Relaxed surfaces of CuPtHg2Pd2 (P4mm)

Miller indices refer to the conventional cell with roughly a = 3.0 Å, c = 21.1 Å. A slab's termination, or an adsorbate's site, needn't be the most stable one. Unless it was free, the lattice is the bulk crystal's, which may come from another functional.

A (001) slab (4 Cu, 8 Hg, 8 Pd and 4 Pt atoms), relaxed in r2SCAN with the first 14 atoms held:
24
Lattice="4.281 0 0 0 4.281 0 0 0 35.344" pbc="T T F"
Pd 2.141 0 12.794
Pd 0 2.141 12.794
Cu 0 0 14.282
Cu 2.141 2.141 14.282
Pt 2.141 0 15.734
Pt 0 2.141 15.734
Cu 0 0 17.212
Cu 2.141 2.141 17.212
Pt 2.141 0 18.692
Pt 0 2.141 18.692
Hg 0 0 20.607
Hg 2.141 2.141 20.607
Pd 2.141 0 22.506
Pd 0 2.141 22.506
Hg 0 0 7.349
Pd 2.141 0 9.102
Pd 0 2.141 9.102
Hg 2.141 2.141 10.926
Hg 0 0 10.952
Hg 0 0 24.408
Hg 2.141 2.141 24.384
Pd 2.141 0 26.236
Pd 0 2.141 26.236
Hg 2.141 2.141 28.002

A (001) slab (2 Cu, 4 Hg, 4 Pd and 2 Pt atoms), relaxed in r2SCAN with the first 6 atoms held:
12
Lattice="3.0271 0 0 0 3.0271 0 0 0 33.4434" pbc="T T F"
Pt 1.514 1.514 11.935
Cu 0 0 13.414
Pt 1.514 1.514 14.894
Hg 0 0 16.809
Pd 1.514 1.514 18.707
Hg 0 0 20.598
Hg 0 0 7.156
Pd 1.514 1.514 9.002
Cu 0 0 10.507
Pd 1.514 1.514 22.481
Hg 0 0 24.39
Pd 1.514 1.514 26.151

A (110) slab (10 Cu, 20 Hg, 20 Pd and 10 Pt atoms), relaxed in r2SCAN:
60
Lattice="4.281 0 0 0 21.064 0 0 0 22.842" pbc="T T F"
Hg 0 17.78 6.834
Hg 0 6.213 6.869
Hg 0 10.117 6.903
Hg 0 13.93 6.905
Cu 0 0.1 7.193
Cu 0 2.905 7.23
Pd 2.141 8.219 7.242
Pd 2.141 15.821 7.243
Pd 2.141 19.63 7.179
Pt 2.141 1.497 7.349
Pt 2.141 4.373 7.348
Pd 2.141 12.035 7.287
Pd 0 8.249 9.214
Pd 0 15.838 9.226
Hg 2.141 17.705 9.212
Pd 0 19.508 9.217
Pt 0 4.462 9.32
Hg 2.141 6.394 9.256
Hg 2.141 10.129 9.259
Pd 0 12.032 9.26
Hg 2.141 13.941 9.271
Cu 2.141 20.978 9.333
Pt 0 1.415 9.392
Cu 2.141 2.947 9.432
Pt 2.141 1.367 11.421
Cu 0 2.976 11.421
Pt 2.141 4.539 11.421
Hg 0 6.426 11.421
Pd 2.141 8.289 11.421
Hg 0 10.137 11.421
Pd 2.141 12.034 11.421
Hg 0 13.941 11.421
Pd 2.141 15.82 11.421
Hg 0 17.671 11.421
Pd 2.141 19.451 11.421
Cu 0 20.921 11.421
Pt 0 1.415 13.45
Cu 2.141 2.947 13.41
Pt 0 4.462 13.522
Cu 2.141 20.978 13.509
Hg 2.141 6.394 13.586
Pd 0 8.249 13.628
Hg 2.141 10.129 13.583
Pd 0 12.032 13.582
Hg 2.141 13.941 13.571
Pd 0 15.838 13.616
Hg 2.141 17.705 13.63
Pd 0 19.508 13.625
Pt 2.141 1.497 15.493
Pt 2.141 4.373 15.494
Cu 0 0.1 15.649
Cu 0 2.905 15.612
Pd 2.141 8.219 15.6
Pd 2.141 12.035 15.555
Pd 2.141 15.821 15.599
Pd 2.141 19.63 15.663
Hg 0 10.117 15.939
Hg 0 13.93 15.937
Hg 0 6.213 15.973
Hg 0 17.78 16.008

A (106) slab (10 Cu, 20 Hg, 20 Pd and 10 Pt atoms), relaxed in r2SCAN with the first 12 atoms held:
60
Lattice="3.0271 0 0 0 27.8133 0 0 0 24.1835" pbc="T T F"
Pt 1.514 26.215 11.725
Hg 0 0.84 11.829
Pd 1.514 3.266 11.923
Cu 0 24.105 11.905
Hg 0 5.687 12.011
Pd 1.514 8.116 12.108
Pt 1.514 21.997 12.086
Hg 0 10.547 12.205
Pd 1.514 12.973 12.298
Cu 0 19.91 12.284
Hg 0 15.401 12.393
Pd 1.514 17.794 12.458
Hg 0 4.762 7.058
Cu 0 0.195 7.345
Pt 1.514 2.319 7.327
Hg 0 9.638 7.251
Pd 1.514 7.159 7.446
Hg 0 14.488 7.427
Pd 1.514 12.03 7.647
Hg 0 19.322 7.627
Pt 1.514 25.909 7.606
Cu 0 23.821 7.723
Pd 1.514 16.867 7.829
Pd 1.514 21.669 7.926
Pt 1.514 0.357 9.461
Hg 0 2.87 9.59
Pd 1.514 5.273 9.637
Cu 0 26.045 9.647
Hg 0 7.713 9.724
Pd 1.514 10.107 9.822
Pt 1.514 23.91 9.805
Hg 0 12.559 9.923
Pd 1.514 14.942 10.005
Cu 0 21.836 10
Hg 0 17.381 10.107
Pd 1.514 19.732 10.148
Pt 1.514 24.316 13.997
Hg 0 26.687 14.145
Pd 1.514 1.3 14.223
Cu 0 22.204 14.163
Hg 0 3.679 14.294
Pd 1.514 6.129 14.394
Pt 1.514 20.104 14.368
Hg 0 8.529 14.478
Cu 0 17.98 14.534
Pd 1.514 10.992 14.585
Hg 0 13.398 14.677
Pd 1.514 15.837 14.741
Pt 1.514 22.453 16.207
Pd 1.514 27.194 16.432
Cu 0 20.347 16.473
Pd 1.514 4.201 16.57
Pt 1.514 18.22 16.555
Hg 0 24.779 16.677
Hg 0 1.752 16.798
Pd 1.514 9.048 16.753
Cu 0 16.134 16.819
Pd 1.514 13.93 16.928
Hg 0 6.586 16.961
Hg 0 11.446 17.139

A (111) slab (10 Cu, 20 Hg, 20 Pd and 10 Pt atoms), relaxed in r2SCAN with the first 22 atoms held:
60
Lattice="4.281 0 0 2.1405 21.1725 0 0 0 24.7351" pbc="T T F"
Pt 2.141 3.959 10.437
Hg 4.281 5.865 10.631
Pd 2.141 7.753 10.823
Hg 4.281 9.635 11.014
Pd 2.141 11.528 11.207
Hg 4.281 13.422 11.399
Pd 2.141 15.311 11.591
Hg 4.281 17.201 11.783
Pd 2.141 19.047 11.971
Cu 4.281 20.528 12.121
Pt 4.281 0.8 12.268
Cu 2.141 2.27 12.417
Pt 4.281 3.743 12.567
Hg 2.141 5.648 12.761
Pd 4.281 7.537 12.953
Hg 2.141 9.418 13.144
Pd 4.281 11.311 13.336
Hg 2.141 13.206 13.529
Pd 4.281 15.094 13.72
Hg 2.141 16.985 13.913
Pd 4.281 18.831 14.1
Cu 2.141 20.311 14.251
Hg 4.279 14.213 6.899
Hg 4.28 17.832 7.245
Pd 2.139 15.877 7.519
Pd 2.139 19.554 7.776
Cu 4.28 21.059 7.885
Pt 4.28 1.274 8.136
Cu 2.139 2.69 8.157
Hg 2.139 5.999 8.22
Pt 4.28 4.135 8.452
Hg 2.141 9.824 8.662
Pd 4.281 7.907 8.826
Hg 2.14 13.546 9.128
Pd 4.281 11.689 9.181
Pd 4.28 15.518 9.493
Hg 2.141 17.466 9.666
Pd 4.281 19.269 9.817
Cu 2.141 20.734 10.024
Pt 2.141 1.015 10.174
Cu 4.282 2.481 10.359
Pt 2.141 0.586 14.356
Cu 4.281 2.059 14.481
Pt 2.141 3.542 14.686
Hg 4.281 5.431 14.9
Pd 2.141 7.265 15.117
Hg 4.282 9.151 15.207
Pd 2.141 11.159 15.444
Pd 2.14 14.949 15.712
Hg 4.28 13.081 15.939
Pd 2.141 18.667 16.17
Hg 4.282 16.824 16.306
Pt 4.282 0.429 16.426
Cu 4.282 20.18 16.359
Cu 2.142 1.825 16.664
Pt 4.283 3.295 16.675
Pd 4.282 7.066 17.074
Hg 2.141 5.065 17.303
Pd 4.282 10.72 17.309
Hg 2.141 8.933 17.591
